Relaxed structures from a DFT study of Ga on Si's site at the Lomer edge dislocation in Si (Fd-3m)

They can include metastable forms and reference structures, such as a clean host or a free molecule. Learned potentials proposed many of the starting structures, and made any amorphous part.

The defect in the dipole's cell (GaSi559, charge +1), relaxed in r2SCAN:
560
Lattice="19.118 -19.3038 -1.9265 19.1181 19.3038 1.9234 0 0 15.3992" pbc="T T T"
Si 19.203 -17.251 -0.002
Si 21.215 -15.866 -0.003
Si 17.392 -15.841 0
Si 15.896 -11.683 -0.003
Si 19.631 -11.739 -0.003
Si 23.471 -11.73 -0.003
Si 12.127 -11.561 -0.002
Si 25.449 -10.365 -0.003
Si 10.196 -10.293 -0.001
Si 14.053 -10.294 -0.001
Si 17.784 -10.319 -0.003
Si 21.553 -10.343 -0.003
Si 8.27 -6.471 0
Si 12.111 -6.471 -0.001
Si 15.822 -6.306 -0.002
Si 19.53 -6.189 -0.003
Si 23.404 -6.16 -0.004
Si 27.364 -6.037 0.011
Si 31.267 -6.038 0.011
Si 10.192 -5.235 0
Si 6.488 -5.02 0.001
Si 13.896 -5.018 -0.001
Si 17.58 -4.809 -0.002
Si 21.399 -4.802 -0.004
Si 25.298 -4.735 -0.01
Si 33.332 -4.738 -0.009
Si 29.315 -4.586 0.012
Si 9 -1.24 0
Si 11.38 -1.24 0
Si 5.413 -0.762 0
Si 14.968 -0.76 -0.002
Si 1.546 -0.707 0
Si 18.84 -0.706 -0.002
Si 22.718 -0.666 -0.004
Si 35.911 -0.667 -0.005
Si 26.638 -0.545 -0.013
Si 31.996 -0.545 -0.014
Si 18.846 -18.594 1.922
Si 17.585 -14.487 1.924
Si 21.397 -14.496 1.922
Si 19.533 -13.106 1.923
Si 23.396 -13.133 1.922
Si 15.826 -12.996 1.922
Si 10.192 -9.013 1.924
Si 14.049 -9.01 1.923
Si 17.784 -8.981 1.922
Si 21.554 -8.951 1.922
Si 25.449 -8.938 1.928
Si 29.314 -8.925 1.924
Si 8.261 -7.746 1.925
Si 12.127 -7.745 1.925
Si 15.895 -7.619 1.923
Si 19.629 -7.558 1.922
Si 23.472 -7.566 1.921
Si 27.369 -7.489 1.923
Si 10.19 -3.99 1.925
Si 6.583 -3.719 1.925
Si 13.797 -3.718 1.923
Si 17.381 -3.453 1.922
Si 21.215 -3.431 1.921
Si 25.168 -3.342 1.918
Si 33.463 -3.345 1.918
Si 29.317 -3.134 1.923
Si 8.503 -2.473 1.925
Si 11.877 -2.473 1.925
Si 4.985 -2.094 1.925
Si 15.398 -2.091 1.924
Si 19.2 -2.048 1.923
Si 23.063 -2.019 1.92
Si 35.567 -2.021 1.92
Si 27.065 -1.896 1.912
Si 31.568 -1.897 1.911
Si 7.939 1.899 1.924
Si 12.444 1.899 1.924
Si 3.941 2.023 1.925
Si 16.445 2.022 1.924
Si 20.306 2.05 1.923
Si 24.1 2.097 1.927
Si 34.532 2.099 1.924
Si 27.632 2.467 1.917
Si 31.003 2.468 1.917
Si 10.191 3.116 1.924
Si 6.044 3.347 1.924
Si 14.341 3.345 1.925
Si 18.293 3.434 1.925
Si 22.122 3.46 1.928
Si 25.712 3.713 1.924
Si 32.924 3.715 1.92
Si 29.318 3.987 1.922
Si 8.259 7.488 1.924
Si 12.13 7.487 1.924
Si 16.036 7.57 1.924
Si 19.877 7.561 1.925
Si 23.611 7.618 1.924
Si 27.379 7.742 1.922
Si 10.194 8.932 1.923
Si 14.057 8.937 1.923
Si 17.955 8.956 1.924
Si 21.724 8.982 1.925
Si 25.457 9.008 1.924
Si 23.68 12.995 1.924
Si 16.107 13.14 1.924
Si 19.976 13.11 1.925
Si 18.111 14.498 1.923
Si 21.926 14.49 1.924
Si 19.2 -17.252 3.847
Si 21.213 -15.867 3.846
Si 17.387 -15.845 3.847
Si 15.896 -11.683 3.847
Si 19.632 -11.738 3.847
Si 23.469 -11.734 3.849
Si 12.127 -11.561 3.848
Si 25.446 -10.371 3.85
Si 10.196 -10.293 3.849
Si 14.053 -10.294 3.849
Si 17.784 -10.319 3.847
Si 21.553 -10.343 3.847
Si 8.27 -6.471 3.85
Si 12.111 -6.471 3.849
Si 15.822 -6.306 3.847
Si 19.531 -6.19 3.846
Si 23.401 -6.164 3.846
Si 27.355 -6.036 3.846
Si 31.275 -6.038 3.846
Si 10.192 -5.234 3.85
Si 13.897 -5.018 3.849
Si 17.58 -4.809 3.847
Si 21.4 -4.802 3.846
Si 25.294 -4.738 3.845
Si 33.336 -4.74 3.845
Si 9 -1.24 3.849
Si 11.38 -1.24 3.85
Si 5.411 -0.762 3.85
Si 14.97 -0.761 3.848
Si 1.542 -0.709 3.849
Si 18.844 -0.707 3.848
Si 22.724 -0.669 3.846
Si 35.905 -0.67 3.845
Si 26.669 -0.554 3.842
Si 31.965 -0.554 3.841
Si 7.543 0.55 3.849
Si 12.838 0.549 3.849
Si 3.602 0.671 3.849
Si 16.784 0.67 3.849
Si 20.665 0.708 3.848
Si 24.539 0.762 3.848
Si 34.095 0.763 3.845
Si 28.127 1.237 3.845
Si 30.509 1.237 3.845
Si 10.193 4.576 3.849
Si 6.171 4.744 3.849
Si 14.216 4.742 3.85
Si 18.109 4.805 3.85
Si 25.611 5.014 3.848
Si 33.019 5.017 3.845
Si 29.315 5.231 3.846
Si 8.231 6.04 3.849
Si 12.155 6.039 3.849
Si 16.11 6.167 3.849
Si 23.686 6.305 3.85
Si 27.396 6.469 3.848
Si 31.237 6.469 3.847
Si 17.954 10.348 3.849
Si 21.723 10.319 3.85
Si 25.454 10.293 3.848
Si 16.037 11.734 3.848
Si 19.878 11.741 3.849
Si 23.611 11.682 3.849
Si 12.141 11.814 3.849
Si 22.12 15.847 3.849
Si 18.293 15.869 3.848
Si 20.307 17.253 3.848
Si 6.488 -5.019 3.85
Si 29.315 -4.567 3.852
Si 21.924 4.813 3.851
Si 19.976 6.194 3.851
Si 14.06 10.363 3.854
Si 18.846 -18.594 5.773
Si 17.585 -14.487 5.77
Si 21.395 -14.498 5.772
Si 19.532 -13.106 5.771
Si 23.393 -13.138 5.772
Si 15.826 -12.997 5.772
Si 10.192 -9.013 5.774
Si 14.049 -9.01 5.773
Si 17.784 -8.981 5.771
Si 21.554 -8.952 5.772
Si 25.451 -8.934 5.772
Si 29.314 -8.925 5.772
Si 8.261 -7.745 5.775
Si 12.127 -7.745 5.774
Si 15.895 -7.619 5.773
Si 19.63 -7.558 5.772
Si 23.472 -7.566 5.772
Si 27.376 -7.48 5.772
Si 10.19 -3.99 5.774
Si 6.582 -3.719 5.775
Si 13.798 -3.717 5.773
Si 17.382 -3.454 5.772
Si 21.216 -3.432 5.771
Si 25.168 -3.343 5.771
Si 33.463 -3.346 5.772
Si 29.317 -3.119 5.772
Si 8.503 -2.473 5.774
Si 11.878 -2.473 5.775
Si 4.985 -2.094 5.775
Si 15.398 -2.091 5.774
Si 19.201 -2.049 5.773
Si 23.064 -2.019 5.772
Si 35.566 -2.021 5.772
Si 27.066 -1.896 5.772
Si 31.568 -1.896 5.772
Si 7.939 1.899 5.774
Si 12.444 1.898 5.774
Si 3.939 2.023 5.774
Si 16.446 2.021 5.774
Si 20.308 2.049 5.773
Si 24.109 2.09 5.773
Si 34.522 2.093 5.771
Si 27.631 2.468 5.772
Si 31.003 2.469 5.771
Si 10.191 3.115 5.774
Si 6.043 3.346 5.773
Si 14.342 3.344 5.774
Si 18.295 3.433 5.774
Si 22.127 3.455 5.775
Si 25.712 3.715 5.774
Si 32.923 3.717 5.77
Si 29.318 3.988 5.772
Si 8.258 7.485 5.775
Si 12.13 7.484 5.775
Si 16.038 7.567 5.776
Si 19.876 7.562 5.775
Si 23.612 7.618 5.774
Si 27.38 7.743 5.772
Si 10.194 8.929 5.774
Si 14.061 8.931 5.776
Si 17.954 8.956 5.774
Si 21.725 8.982 5.775
Si 25.458 9.009 5.774
Si 23.68 12.996 5.774
Si 16.11 13.136 5.773
Si 19.975 13.11 5.774
Si 18.11 14.498 5.773
Si 21.925 14.49 5.774
Si 19.202 -17.252 7.698
Si 21.214 -15.867 7.697
Si 17.392 -15.841 7.694
Si 15.896 -11.683 7.697
Si 19.63 -11.739 7.696
Si 23.468 -11.734 7.695
Si 12.127 -11.561 7.698
Si 25.446 -10.371 7.695
Si 10.196 -10.293 7.699
Si 14.053 -10.294 7.698
Si 17.784 -10.319 7.696
Si 21.552 -10.344 7.697
Si 8.27 -6.471 7.699
Si 12.111 -6.471 7.699
Si 15.822 -6.306 7.697
Si 19.531 -6.19 7.696
Si 23.401 -6.164 7.697
Si 27.355 -6.036 7.698
Si 31.275 -6.038 7.699
Si 10.192 -5.234 7.7
Si 6.488 -5.019 7.7
Si 13.897 -5.018 7.698
Si 17.58 -4.809 7.697
Si 21.4 -4.802 7.697
Si 25.294 -4.738 7.699
Si 33.336 -4.74 7.699
Si 29.315 -4.567 7.692
Si 9 -1.24 7.699
Si 11.38 -1.24 7.7
Si 5.411 -0.762 7.7
Si 14.97 -0.761 7.698
Si 1.542 -0.709 7.699
Si 18.844 -0.707 7.698
Si 22.724 -0.669 7.698
Si 35.905 -0.67 7.697
Si 26.669 -0.554 7.703
Si 31.965 -0.554 7.702
Si 7.543 0.55 7.699
Si 12.838 0.549 7.699
Si 3.602 0.671 7.699
Si 16.784 0.67 7.699
Si 20.665 0.709 7.699
Si 24.539 0.762 7.699
Si 34.095 0.764 7.697
Si 28.127 1.237 7.698
Si 30.509 1.237 7.698
Si 10.193 4.574 7.699
Si 6.17 4.743 7.698
Si 14.216 4.741 7.699
Si 18.111 4.803 7.699
Si 21.924 4.813 7.697
Si 25.611 5.014 7.699
Si 33.019 5.016 7.696
Si 29.315 5.231 7.697
Si 8.231 6.038 7.699
Si 12.155 6.037 7.699
Si 16.112 6.163 7.699
Si 19.976 6.193 7.699
Si 23.686 6.304 7.7
Si 27.396 6.469 7.697
Si 31.237 6.469 7.697
Si 17.954 10.347 7.699
Si 21.723 10.319 7.7
Si 25.454 10.293 7.698
Si 14.058 10.368 7.699
Si 16.037 11.734 7.699
Si 19.878 11.742 7.699
Si 23.611 11.682 7.699
Si 12.133 11.822 7.699
Si 22.119 15.847 7.699
Si 18.292 15.868 7.699
Si 20.306 17.253 7.698
Si 18.849 -18.594 9.623
Si 17.584 -14.488 9.622
Si 21.397 -14.496 9.622
Si 19.532 -13.107 9.622
Si 23.396 -13.133 9.622
Si 15.826 -12.997 9.622
Si 10.192 -9.014 9.624
Si 14.049 -9.01 9.623
Si 17.784 -8.982 9.621
Si 21.554 -8.952 9.621
Si 25.449 -8.938 9.617
Si 29.314 -8.925 9.621
Si 8.261 -7.746 9.625
Si 12.127 -7.745 9.624
Si 15.895 -7.619 9.623
Si 19.629 -7.559 9.622
Si 23.472 -7.567 9.623
Si 27.369 -7.489 9.621
Si 10.19 -3.99 9.624
Si 6.583 -3.719 9.625
Si 13.797 -3.718 9.623
Si 17.381 -3.453 9.621
Si 21.215 -3.431 9.622
Si 25.168 -3.342 9.625
Si 33.463 -3.345 9.626
Si 29.317 -3.134 9.621
Si 8.503 -2.473 9.624
Si 11.877 -2.473 9.624
Si 4.985 -2.094 9.625
Si 15.398 -2.091 9.623
Si 19.2 -2.048 9.624
Si 23.063 -2.019 9.624
Si 35.567 -2.021 9.623
Si 27.065 -1.896 9.633
Si 31.568 -1.897 9.632
Si 7.939 1.899 9.624
Si 12.444 1.898 9.624
Si 3.941 2.023 9.624
Si 16.445 2.022 9.624
Si 20.306 2.05 9.623
Si 24.1 2.096 9.62
Si 34.532 2.099 9.617
Si 27.632 2.467 9.627
Si 31.003 2.468 9.626
Si 10.191 3.115 9.624
Si 6.044 3.346 9.624
Si 14.341 3.344 9.625
Si 18.293 3.434 9.625
Si 22.122 3.459 9.622
Si 25.712 3.713 9.624
Si 32.923 3.715 9.621
Si 29.318 3.987 9.622
Si 8.258 7.485 9.623
Si 12.131 7.484 9.623
Si 16.038 7.566 9.622
Si 19.877 7.561 9.624
Si 23.612 7.617 9.624
Si 27.379 7.742 9.622
Si 10.194 8.929 9.624
Si 14.061 8.93 9.621
Si 17.955 8.956 9.624
Si 21.725 8.981 9.625
Si 25.458 9.008 9.623
Si 23.68 12.996 9.624
Si 16.11 13.136 9.624
Si 19.975 13.11 9.624
Si 18.11 14.498 9.624
Si 21.925 14.49 9.624
Si 19.203 -17.251 11.547
Si 21.215 -15.866 11.547
Si 17.39 -15.843 11.547
Si 15.896 -11.683 11.546
Si 19.631 -11.739 11.546
Si 23.471 -11.731 11.547
Si 12.127 -11.561 11.548
Si 25.449 -10.365 11.548
Si 10.197 -10.293 11.549
Si 14.053 -10.294 11.548
Si 17.784 -10.319 11.546
Si 21.553 -10.343 11.547
Si 8.27 -6.471 11.549
Si 12.111 -6.471 11.548
Si 15.822 -6.306 11.547
Si 19.53 -6.189 11.546
Si 23.404 -6.16 11.547
Si 27.364 -6.037 11.533
Si 31.267 -6.038 11.533
Si 10.192 -5.234 11.549
Si 6.488 -5.019 11.55
Si 13.896 -5.018 11.548
Si 17.58 -4.809 11.547
Si 21.399 -4.802 11.547
Si 29.315 -4.586 11.533
Si 9 -1.24 11.549
Si 11.38 -1.241 11.549
Si 5.413 -0.762 11.549
Si 14.968 -0.761 11.548
Si 1.546 -0.707 11.549
Si 18.84 -0.706 11.547
Si 22.718 -0.667 11.548
Si 35.911 -0.668 11.548
Si 12.838 0.55 11.549
Si 7.544 0.55 11.549
Si 3.604 0.671 11.549
Si 16.782 0.67 11.549
Si 20.661 0.709 11.549
Si 24.53 0.771 11.54
Si 34.105 0.772 11.538
Si 28.125 1.226 11.548
Si 30.511 1.226 11.548
Si 10.193 4.576 11.549
Si 6.171 4.744 11.548
Si 14.215 4.742 11.549
Si 18.109 4.805 11.549
Si 21.924 4.812 11.549
Si 25.611 5.013 11.549
Si 33.019 5.016 11.546
Si 29.315 5.231 11.547
Si 8.231 6.04 11.549
Si 12.155 6.039 11.549
Si 16.109 6.167 11.549
Si 19.976 6.193 11.55
Si 23.686 6.304 11.549
Si 27.396 6.468 11.547
Si 31.237 6.468 11.546
Si 17.955 10.348 11.549
Si 21.723 10.319 11.549
Si 25.454 10.292 11.548
Si 14.06 10.363 11.543
Si 16.037 11.734 11.55
Si 19.878 11.741 11.549
Si 23.611 11.682 11.549
Si 12.141 11.814 11.548
Si 22.12 15.847 11.549
Si 18.293 15.869 11.55
Si 20.307 17.253 11.548
Si 25.298 -4.735 11.553
Si 33.332 -4.738 11.554
Si 26.638 -0.545 11.558
Si 31.996 -0.545 11.557
Si 18.85 -18.594 13.472
Si 17.584 -14.488 13.472
Si 21.398 -14.496 13.472
Si 19.532 -13.107 13.472
Si 23.396 -13.133 13.472
Si 15.826 -12.997 13.471
Si 10.192 -9.013 13.473
Si 14.049 -9.01 13.472
Si 17.784 -8.981 13.471
Si 21.555 -8.951 13.471
Si 25.457 -8.927 13.472
Si 29.314 -8.92 13.472
Si 8.261 -7.746 13.474
Si 12.127 -7.745 13.474
Si 15.896 -7.619 13.472
Si 19.63 -7.558 13.471
Si 23.474 -7.565 13.471
Si 27.38 -7.472 13.472
Si 10.19 -3.99 13.474
Si 6.585 -3.719 13.475
Si 13.796 -3.718 13.473
Si 17.377 -3.453 13.471
Si 21.203 -3.43 13.471
Si 25.156 -3.322 13.471
Si 33.476 -3.325 13.472
Ga 29.318 -3.091 13.472
Si 8.504 -2.473 13.474
Si 11.877 -2.473 13.474
Si 4.989 -2.094 13.474
Si 15.395 -2.091 13.473
Si 19.193 -2.048 13.473
Si 23.051 -2.024 13.472
Si 35.579 -2.026 13.471
Si 27.042 -1.881 13.472
Si 31.592 -1.881 13.471
Si 7.939 1.899 13.474
Si 12.444 1.899 13.474
Si 3.941 2.024 13.474
Si 16.445 2.022 13.474
Si 20.305 2.05 13.473
Si 24.103 2.093 13.473
Si 34.529 2.095 13.471
Si 27.634 2.465 13.471
Si 31.001 2.466 13.471
Si 10.191 3.116 13.474
Si 6.044 3.347 13.473
Si 14.341 3.345 13.474
Si 18.293 3.434 13.475
Si 22.125 3.457 13.475
Si 25.714 3.712 13.473
Si 32.922 3.713 13.47
Si 29.318 3.987 13.472
Si 8.259 7.488 13.473
Si 12.13 7.487 13.474
Si 16.035 7.57 13.474
Si 19.877 7.561 13.474
Si 23.611 7.618 13.474
Si 27.379 7.742 13.472
Si 10.194 8.932 13.474
Si 14.057 8.937 13.474
Si 17.954 8.956 13.474
Si 21.724 8.982 13.475
Si 25.457 9.008 13.473
Si 23.68 12.995 13.473
Si 16.107 13.14 13.474
Si 19.976 13.11 13.473
Si 18.111 14.498 13.475
Si 21.926 14.49 13.474
Si 12.837 0.55 15.399
Si 7.544 0.55 15.399
Si 3.604 0.671 15.399
Si 16.782 0.67 15.399
Si 20.661 0.709 15.399
Si 24.53 0.771 15.406
Si 34.105 0.772 15.403
Si 28.125 1.226 15.395
Si 30.511 1.226 15.395
Si 10.193 4.577 15.399
Si 6.171 4.744 15.398
Si 14.215 4.742 15.399
Si 18.109 4.805 15.399
Si 21.924 4.812 15.399
Si 25.611 5.013 15.397
Si 33.019 5.016 15.394
Si 29.315 5.231 15.396
Si 8.231 6.041 15.398
Si 12.155 6.039 15.399
Si 16.11 6.167 15.399
Si 19.977 6.193 15.4
Si 23.686 6.304 15.399
Si 27.396 6.468 15.397
Si 31.237 6.468 15.396
Si 17.953 10.348 15.399
Si 21.722 10.319 15.399
Si 25.454 10.292 15.398
Si 14.053 10.374 15.398
Si 16.035 11.736 15.399
Si 19.877 11.742 15.399
Si 23.611 11.682 15.399
Si 12.13 11.831 15.398
Si 22.125 15.846 15.398
Si 18.305 15.87 15.398
Si 20.314 17.253 15.398
